Relaxed structures: Fd-3m LaMg2(111) on P63/mmc Na3P(0001)

4 cells of LaMg2(111) on 7 of Na3P(0001), with [01-1] along [5-4-10]; the film is strained by +4.6% and +4.6% in the plane and −3.9% along its normal. The learned potential PET-MAD placed the film on the substrate, for up to three pairs of terminations. DFT then relaxed up to 6 Å on each side of the interface, with the rest of the substrate held and the rest of the film rigid, and the same atoms of each slab alone.

The interface (24 La, 48 Mg, 126 Na and 42 P atoms), relaxed in r2SCAN+rVV10:
240
Lattice="-2.4495 12.7281 0 -9.7981 -8.4854 0 0 0 53.76" pbc="T T F"
Na -9.797 -2.825 7.329
Na -4.898 -2.825 7.329
Na -7.347 1.418 7.329
Na -2.448 1.418 7.329
Na -9.797 5.66 7.329
Na -4.898 5.66 7.329
Na -2.448 9.903 7.329
P -9.8 -5.657 8.747
P -7.35 -1.414 8.747
P -2.451 -1.414 8.747
P -9.8 2.829 8.747
P -4.901 2.829 8.747
P -7.35 7.072 8.747
P -2.451 7.072 8.747
Na -7.348 -4.243 8.814
Na -9.797 0 8.814
Na -4.899 0 8.814
Na 0.001 0 8.814
Na -7.348 4.243 8.814
Na -2.449 4.243 8.814
Na -4.899 8.486 8.814
Na -9.805 -2.831 10.261
Na -4.906 -2.831 10.261
Na -7.356 1.411 10.261
Na -2.457 1.411 10.261
Na -9.805 5.654 10.261
Na -4.906 5.654 10.261
Na -2.457 9.897 10.261
Na -9.81 -5.657 11.65
Na -7.36 -1.414 11.65
Na -2.461 -1.414 11.65
Na -9.81 2.828 11.65
Na -4.911 2.828 11.65
Na -7.36 7.071 11.65
Na -2.461 7.071 11.65
Na -7.349 -4.243 13.124
P -9.798 -2.828 13.124
P -4.899 -2.828 13.124
Na -9.798 0 13.124
Na -4.899 0 13.124
Na 0 0 13.124
P -7.349 1.414 13.124
P -2.45 1.414 13.124
Na -7.349 4.243 13.124
Na -2.45 4.243 13.124
P -9.798 5.657 13.124
P -4.899 5.657 13.124
Na -4.899 8.485 13.124
P -2.45 9.9 13.124
Na -9.798 -5.657 14.595
Na -7.349 -1.414 14.595
Na -2.45 -1.414 14.595
Na -9.798 2.828 14.595
Na -4.899 2.829 14.595
Na -7.349 7.071 14.595
Na -2.45 7.071 14.595
Na -9.798 -2.828 16.02
Na -4.899 -2.828 16.02
Na -7.349 1.414 16.02
Na -2.45 1.414 16.02
Na -9.798 5.657 16.02
Na -4.899 5.657 16.02
Na -2.45 9.9 16.02
P -9.798 -5.657 17.491
Na -7.349 -4.243 17.491
P -7.349 -1.414 17.491
P -2.45 -1.414 17.491
Na -9.798 0 17.491
Na -4.899 0 17.491
Na 0 0 17.491
P -9.798 2.828 17.491
P -4.899 2.829 17.491
Na -7.349 4.243 17.491
Na -2.45 4.243 17.491
P -7.349 7.071 17.491
P -2.45 7.071 17.491
Na -4.899 8.485 17.491
Na -9.798 -2.828 18.962
Na -4.899 -2.828 18.962
Na -7.349 1.414 18.962
Na -2.45 1.414 18.962
Na -9.798 5.657 18.962
Na -4.899 5.657 18.962
Na -2.45 9.9 18.962
Na -9.798 -5.657 20.387
Na -7.349 -1.414 20.387
Na -2.45 -1.414 20.387
Na -9.798 2.828 20.387
Na -4.899 2.829 20.387
Na -7.349 7.071 20.387
Na -2.45 7.071 20.387
Na -7.349 -4.243 21.858
P -9.798 -2.828 21.858
P -4.899 -2.828 21.858
Na -9.798 0 21.858
Na -4.899 0 21.858
Na 0 0 21.858
P -7.349 1.414 21.858
P -2.45 1.414 21.858
Na -7.349 4.243 21.858
Na -2.45 4.243 21.858
P -9.798 5.657 21.858
P -4.899 5.657 21.858
Na -4.899 8.485 21.858
P -2.45 9.9 21.858
Na -9.798 -5.657 23.329
Na -7.349 -1.414 23.329
Na -2.45 -1.414 23.329
Na -9.798 2.828 23.329
Na -4.899 2.829 23.329
Na -7.349 7.071 23.329
Na -2.45 7.071 23.329
Na -9.798 -2.828 24.755
Na -4.899 -2.828 24.755
Na -7.349 1.414 24.755
Na -2.45 1.414 24.755
Na -9.798 5.657 24.755
Na -4.899 5.657 24.755
Na -2.45 9.9 24.755
P -9.798 -5.657 26.226
Na -7.349 -4.243 26.226
P -7.349 -1.414 26.226
P -2.45 -1.414 26.226
Na -9.798 0 26.226
Na -4.899 0 26.226
Na 0 0 26.226
P -9.798 2.828 26.226
P -4.899 2.829 26.226
Na -7.349 4.243 26.226
Na -2.45 4.243 26.226
P -7.349 7.071 26.226
P -2.45 7.071 26.226
Na -4.899 8.485 26.226
Na -9.856 -2.825 27.62
Na -7.358 1.309 27.575
Na -2.355 1.361 27.616
Na -4.856 -2.789 27.708
Na -9.777 5.734 27.714
Na -2.455 9.951 27.678
Na -4.993 5.659 27.76
Na -4.958 2.572 29.022
Na -9.71 2.845 29.023
Na -7.396 -1.6 29.18
Na -2.579 7.192 29.162
Na -7.383 7.265 29.184
Na -9.667 -5.529 29.263
Na -2.409 -1.516 29.285
Na -2.635 4.229 29.926
Na -9.804 -0.03 30.128
P -7.317 1.357 30.324
Na -9.721 -8.393 30.382
P -9.943 -2.82 30.401
Na -4.922 -0.197 30.409
P -2.499 1.417 30.35
Na -7.208 4.262 30.459
P -2.272 9.971 30.628
P -4.814 -2.911 30.726
P -9.761 5.731 30.651
P -4.89 5.649 30.826
Na -7.501 -4.009 31.228
Na -4.728 8.54 31.291
Na -9.163 2.881 31.822
Na -4.95 2.075 32.002
Na -2.178 6.601 32.136
Na -7.465 7.026 32.061
Na -1.31 3.402 32.23
Na -7.984 -0.696 32.33
Na -1.951 -0.466 32.354
La -8.285 -6.827 33.393
La -11.571 1.44 33.444
La -4.604 -2.432 33.569
La -5.11 5.026 33.696
Mg -7.875 -3.038 34.561
Mg -3.005 1.794 34.572
Mg -4.395 8.185 34.629
Mg -8.727 3.721 34.692
La -6.572 0.95 35.429
La -1.766 5.171 35.541
La -7.894 7.284 35.642
La -3.112 11.699 35.641
Mg -9.104 -1.162 36.881
Mg -9.739 1.99 36.934
Mg -6.071 -2.232 36.986
Mg -3.658 -0.091 36.994
Mg -1.15 2.038 37.03
Mg -4.21 3.132 37.006
Mg -10.288 5.148 37.018
Mg -2.386 8.436 36.951
Mg -8.525 -4.413 37.061
Mg -7.183 4.134 37.096
Mg -4.779 6.298 37.065
Mg -5.482 9.46 37.083
La -6.697 0.945 38.703
La -1.716 5.248 38.761
La -2.998 11.552 38.843
La -7.864 7.281 38.854
Mg -9.102 -6.112 39.439
Mg -4.202 -1.869 39.439
Mg -10.326 0.252 39.439
Mg -5.427 4.495 39.439
La -7.877 -2.579 40.148
La -2.978 1.664 40.148
La -9.102 3.785 40.148
La -4.203 8.028 40.148
Mg -9.713 -7.883 41.869
Mg -7.264 -5.759 41.868
Mg -10.326 -4.703 41.869
Mg -4.814 -3.64 41.869
Mg -10.938 -1.518 41.869
Mg -2.365 -1.517 41.868
Mg -5.427 -0.46 41.869
Mg -8.488 0.605 41.868
Mg -11.551 1.662 41.869
Mg -6.039 2.724 41.869
Mg -3.589 4.847 41.868
Mg -6.652 5.904 41.869
La -7.881 -2.58 43.698
La -2.982 1.662 43.698
La -9.106 3.784 43.698
La -4.207 8.026 43.698
Mg -6.647 0.953 44.246
Mg -1.748 5.196 44.246
Mg -7.872 7.317 44.246
Mg -2.973 11.56 44.246
La -9.103 -6.128 44.952
La -4.204 -1.885 44.952
La -10.328 0.236 44.952
La -5.428 4.479 44.952
Mg -6.656 -4.002 46.588
Mg -9.712 -2.947 46.591
Mg -7.265 -0.822 46.587
Mg -1.757 0.24 46.588
Mg -4.813 1.296 46.591
Mg -7.88 2.362 46.588
Mg -10.937 3.417 46.591
Mg -2.366 3.421 46.587
Mg -8.49 5.542 46.587
Mg -2.981 6.604 46.588
Mg -6.037 7.66 46.591
Mg -3.591 9.785 46.587

The strained slab of Fd-3m LaMg2(111) alone (24 La and 48 Mg atoms), relaxed in r2SCAN+rVV10:
72
Lattice="-2.4495 12.7281 0 -9.7981 -8.4854 0 0 0 25.6" pbc="T T F"
La -9.103 -6.135 6.588
La -4.204 -1.891 6.588
La -10.329 0.232 6.588
La -5.429 4.473 6.586
Mg -7.869 -2.568 6.876
Mg -2.969 1.674 6.875
Mg -9.092 3.796 6.875
Mg -4.195 8.037 6.875
La -6.646 0.955 7.653
La -1.746 5.197 7.653
La -7.871 7.319 7.653
La -2.973 11.562 7.658
Mg -8.475 -4.323 9.406
Mg -6.067 -2.235 9.42
Mg -9.076 -1.193 9.419
Mg -3.576 -0.08 9.406
Mg -9.699 2.042 9.407
Mg -1.168 2.008 9.42
Mg -4.177 3.049 9.419
Mg -7.292 4.128 9.42
Mg -10.3 5.171 9.419
Mg -4.801 6.284 9.406
Mg -2.393 8.37 9.42
Mg -5.402 9.413 9.419
La -6.649 0.944 11.16
La -1.749 5.186 11.16
La -7.874 7.308 11.161
La -2.974 11.549 11.157
Mg -9.094 -6.117 11.826
Mg -4.195 -1.875 11.826
Mg -10.319 0.247 11.826
Mg -5.42 4.49 11.826
La -7.87 -2.584 12.536
La -2.971 1.659 12.536
La -9.095 3.78 12.536
La -4.196 8.023 12.536
Mg -9.706 -7.888 14.257
Mg -7.256 -5.765 14.255
Mg -10.319 -4.708 14.257
Mg -4.807 -3.645 14.257
Mg -10.931 -1.524 14.257
Mg -2.357 -1.522 14.255
Mg -5.42 -0.465 14.257
Mg -8.481 0.599 14.255
Mg -11.544 1.656 14.257
Mg -6.032 2.719 14.257
Mg -3.582 4.842 14.255
Mg -6.644 5.899 14.257
La -7.874 -2.586 16.086
La -2.975 1.657 16.086
La -9.099 3.778 16.086
La -4.2 8.021 16.086
Mg -6.64 0.948 16.634
Mg -1.741 5.191 16.634
Mg -7.865 7.312 16.634
Mg -2.965 11.555 16.634
La -9.095 -6.133 17.34
La -4.196 -1.89 17.34
La -10.32 0.231 17.34
La -5.421 4.474 17.34
Mg -6.648 -4.008 18.976
Mg -9.705 -2.952 18.978
Mg -7.258 -0.827 18.975
Mg -1.749 0.235 18.976
Mg -4.806 1.291 18.978
Mg -7.873 2.356 18.976
Mg -10.929 3.412 18.978
Mg -2.359 3.415 18.975
Mg -8.483 5.537 18.975
Mg -2.974 6.599 18.976
Mg -6.03 7.655 18.978
Mg -3.584 9.78 18.975

The interface (24 La, 48 Mg, 126 Na and 42 P atoms), relaxed in r2SCAN+rVV10:
240
Lattice="-2.4495 12.7281 0 -9.7981 -8.4854 0 0 0 53.76" pbc="T T F"
Na -9.797 -2.825 7.376
Na -4.898 -2.825 7.376
Na -7.347 1.418 7.376
Na -2.448 1.418 7.376
Na -9.797 5.66 7.376
Na -4.898 5.66 7.376
Na -2.448 9.903 7.376
P -9.8 -5.657 8.794
P -7.35 -1.414 8.794
P -2.451 -1.414 8.794
P -9.8 2.829 8.794
P -4.901 2.829 8.794
P -7.35 7.072 8.794
P -2.451 7.072 8.794
Na -7.348 -4.243 8.861
Na -9.797 0 8.861
Na -4.899 0 8.861
Na 0.001 0 8.861
Na -7.348 4.243 8.861
Na -2.449 4.243 8.861
Na -4.899 8.486 8.861
Na -9.805 -2.831 10.308
Na -4.906 -2.831 10.308
Na -7.356 1.411 10.308
Na -2.457 1.411 10.308
Na -9.805 5.654 10.308
Na -4.906 5.654 10.308
Na -2.457 9.897 10.308
Na -9.81 -5.657 11.697
Na -7.36 -1.414 11.697
Na -2.461 -1.414 11.697
Na -9.81 2.828 11.697
Na -4.911 2.828 11.697
Na -7.36 7.071 11.697
Na -2.461 7.071 11.697
Na -7.349 -4.243 13.171
P -9.798 -2.828 13.171
P -4.899 -2.828 13.171
Na -9.798 0 13.171
Na -4.899 0 13.171
Na 0 0 13.171
P -7.349 1.414 13.171
P -2.45 1.414 13.171
Na -7.349 4.243 13.171
Na -2.45 4.243 13.171
P -9.798 5.657 13.171
P -4.899 5.657 13.171
Na -4.899 8.485 13.171
P -2.45 9.9 13.171
Na -9.798 -5.657 14.642
Na -7.349 -1.414 14.642
Na -2.45 -1.414 14.642
Na -9.798 2.828 14.642
Na -4.899 2.829 14.642
Na -7.349 7.071 14.642
Na -2.45 7.071 14.642
Na -9.798 -2.828 16.067
Na -4.899 -2.828 16.067
Na -7.349 1.414 16.067
Na -2.45 1.414 16.067
Na -9.798 5.657 16.067
Na -4.899 5.657 16.067
Na -2.45 9.9 16.067
P -9.798 -5.657 17.538
Na -7.349 -4.243 17.538
P -7.349 -1.414 17.538
P -2.45 -1.414 17.538
Na -9.798 0 17.538
Na -4.899 0 17.538
Na 0 0 17.538
P -9.798 2.828 17.538
P -4.899 2.829 17.538
Na -7.349 4.243 17.538
Na -2.45 4.243 17.538
P -7.349 7.071 17.538
P -2.45 7.071 17.538
Na -4.899 8.485 17.538
Na -9.798 -2.828 19.009
Na -4.899 -2.828 19.009
Na -7.349 1.414 19.009
Na -2.45 1.414 19.009
Na -9.798 5.657 19.009
Na -4.899 5.657 19.009
Na -2.45 9.9 19.009
Na -9.798 -5.657 20.434
Na -7.349 -1.414 20.434
Na -2.45 -1.414 20.434
Na -9.798 2.828 20.434
Na -4.899 2.829 20.434
Na -7.349 7.071 20.434
Na -2.45 7.071 20.434
Na -7.349 -4.243 21.905
P -9.798 -2.828 21.905
P -4.899 -2.828 21.905
Na -9.798 0 21.905
Na -4.899 0 21.905
Na 0 0 21.905
P -7.349 1.414 21.905
P -2.45 1.414 21.905
Na -7.349 4.243 21.905
Na -2.45 4.243 21.905
P -9.798 5.657 21.905
P -4.899 5.657 21.905
Na -4.899 8.485 21.905
P -2.45 9.9 21.905
Na -9.798 -5.657 23.377
Na -7.349 -1.414 23.377
Na -2.45 -1.414 23.377
Na -9.798 2.828 23.377
Na -4.899 2.829 23.377
Na -7.349 7.071 23.377
Na -2.45 7.071 23.377
Na -9.798 -2.828 24.802
Na -4.899 -2.828 24.802
Na -7.349 1.414 24.802
Na -2.45 1.414 24.802
Na -9.798 5.657 24.802
Na -4.899 5.657 24.802
Na -2.45 9.9 24.802
P -9.798 -5.657 26.273
Na -7.349 -4.243 26.273
P -7.349 -1.414 26.273
P -2.45 -1.414 26.273
Na -9.798 0 26.273
Na -4.899 0 26.273
Na 0 0 26.273
P -9.798 2.828 26.273
P -4.899 2.829 26.273
Na -7.349 4.243 26.273
Na -2.45 4.243 26.273
P -7.349 7.071 26.273
P -2.45 7.071 26.273
Na -4.899 8.485 26.273
Na -4.846 -2.789 27.542
Na -2.548 9.754 27.626
Na -9.811 -2.865 27.829
Na -2.458 1.308 27.827
Na -7.418 1.556 27.843
Na -4.797 5.505 27.765
Na -9.653 5.901 27.847
Na -10.521 3.248 28.945
Na -6.996 -1.392 29.029
Na -6.871 7.338 28.99
Na -9.939 -5.748 29.288
Na -2.443 -1.619 29.305
Na -4.754 2.727 29.364
Na -2.616 7.079 29.376
Na -9.686 0.022 29.92
P -4.938 -2.922 30.247
Na -7.462 4.176 30.283
P -2.358 9.865 30.37
Na -7.389 -4.295 30.635
P -4.971 5.661 30.734
P -9.808 -2.805 30.753
P -7.301 1.332 30.838
P -2.433 1.61 30.85
P -9.867 5.497 30.83
Na -2.457 4.387 30.932
Na -4.67 -0.063 31.064
Na -4.776 8.597 31.139
Na -0.43 -0.302 31.393
Na -9.824 2.614 31.556
Na -7.451 6.921 31.675
Na -7.523 -1.395 31.781
Na -9.598 -6.042 32.243
Na -5.586 3.151 32.298
Na -11.304 -0.458 32.359
Na -4.672 -2.71 32.867
Mg -10.123 -3.19 33.421
Mg -4.012 5.806 33.382
Mg -2.73 2.298 33.45
Mg -9.402 5.03 33.605
Mg -8.18 1.407 33.813
Mg -2.304 -0.671 34.247
Mg -11.553 2.517 34.239
Mg -7.146 -4.648 34.304
Mg -5.329 0.377 34.348
Mg -4.124 8.985 34.366
Mg -6.653 6.972 34.511
Mg -7.689 -1.59 34.675
La -9.679 -6.924 35.917
La -5.921 3.677 35.942
La -10.842 -0.559 35.974
La -4.699 -2.67 36.082
Mg -9.546 3.029 36.341
La -2.342 4.42 36.404
Mg -8.659 -3.49 36.531
Mg -3.427 1.007 36.48
Mg -4.631 7.105 36.537
La -8.586 6.399 37.088
La -7.217 0.388 37.236
La -3.448 10.773 37.235
Mg -9.044 -5.132 38.931
Mg -6.595 -3.009 38.929
Mg -9.657 -1.952 38.931
Mg -4.145 -0.89 38.931
Mg -10.269 1.232 38.931
Mg -1.696 1.234 38.929
Mg -4.758 2.29 38.931
Mg -7.819 3.355 38.929
Mg -10.882 4.412 38.931
Mg -5.37 5.475 38.931
Mg -2.92 7.598 38.929
Mg -5.983 8.655 38.931
La -7.202 0.174 40.655
La -2.303 4.417 40.655
La -8.426 6.538 40.655
La -3.527 10.781 40.655
Mg -9.657 -6.897 41.358
Mg -4.758 -2.655 41.358
Mg -10.882 -0.533 41.358
Mg -5.983 3.709 41.358
La -8.433 -3.364 42.067
La -3.534 0.879 42.067
La -9.658 3 42.067
La -4.759 7.243 42.067
Mg -7.799 -6.541 43.759
Mg -5.377 -4.447 43.763
Mg -2.9 -2.298 43.759
Mg -5.992 -1.227 43.764
Mg -9.023 -0.177 43.759
Mg -0.478 -0.204 43.763
Mg -6.602 1.917 43.763
Mg -1.093 3.015 43.764
Mg -4.124 4.066 43.759
Mg -7.217 5.137 43.764
Mg -1.703 6.16 43.763
Mg -2.318 9.379 43.764
La -8.43 -3.358 45.443
La -3.531 0.885 45.443
La -9.654 3.006 45.443
La -4.755 7.249 45.443
Mg -7.208 0.165 46.29
Mg -2.309 4.408 46.29
Mg -8.432 6.529 46.29
Mg -3.533 10.772 46.29
La -9.656 -6.91 46.566
La -4.756 -2.667 46.566
La -10.88 -0.545 46.566
La -5.981 3.697 46.566

The strained slab of Fd-3m LaMg2(111) alone (24 La and 48 Mg atoms), relaxed in r2SCAN+rVV10:
72
Lattice="-2.4495 12.7281 0 -9.7981 -8.4854 0 0 0 25.6" pbc="T T F"
Mg -7.191 -4.769 6.558
Mg -10.26 -3.704 6.557
Mg -7.808 -1.58 6.566
Mg -2.292 -0.526 6.558
Mg -5.361 0.539 6.558
Mg -8.415 1.595 6.558
Mg -11.485 2.661 6.558
Mg -2.909 2.662 6.566
Mg -9.033 4.784 6.566
Mg -3.517 5.838 6.558
Mg -6.586 6.903 6.558
Mg -4.133 9.027 6.566
La -9.648 -6.891 8.322
La -4.748 -2.648 8.322
La -10.872 -0.527 8.322
La -5.973 3.716 8.322
Mg -8.415 -3.349 8.927
Mg -3.516 0.894 8.927
Mg -9.64 3.015 8.927
Mg -4.741 7.258 8.927
La -7.191 0.176 9.441
La -2.292 4.418 9.441
La -8.416 6.54 9.441
La -3.517 10.783 9.441
Mg -9.025 -5.12 11.341
Mg -6.575 -2.997 11.34
Mg -9.638 -1.94 11.341
Mg -4.126 -0.878 11.341
Mg -10.25 1.244 11.341
Mg -1.676 1.245 11.34
Mg -4.739 2.302 11.341
Mg -7.8 3.367 11.34
Mg -10.863 4.424 11.341
Mg -5.351 5.486 11.341
Mg -2.901 7.609 11.34
Mg -5.964 8.666 11.341
La -7.182 0.186 13.066
La -2.283 4.429 13.066
La -8.407 6.55 13.066
La -3.508 10.793 13.066
Mg -9.638 -6.885 13.768
Mg -4.739 -2.643 13.768
Mg -10.863 -0.521 13.768
Mg -5.964 3.721 13.768
La -8.414 -3.352 14.478
La -3.515 0.89 14.478
La -9.638 3.012 14.478
La -4.739 7.255 14.478
Mg -7.779 -6.529 16.17
Mg -5.358 -4.435 16.173
Mg -2.88 -2.287 16.17
Mg -5.973 -1.215 16.174
Mg -9.004 -0.165 16.17
Mg -0.459 -0.192 16.173
Mg -6.582 1.929 16.173
Mg -1.074 3.027 16.174
Mg -4.105 4.078 16.17
Mg -7.198 5.149 16.174
Mg -1.683 6.172 16.173
Mg -2.299 9.391 16.174
La -8.411 -3.346 17.853
La -3.511 0.897 17.853
La -9.635 3.018 17.853
La -4.736 7.261 17.853
Mg -7.188 0.177 18.701
Mg -2.289 4.42 18.701
Mg -8.413 6.541 18.701
Mg -3.514 10.784 18.701
La -9.636 -6.898 18.977
La -4.737 -2.655 18.977
La -10.861 -0.534 18.977
La -5.962 3.709 18.977
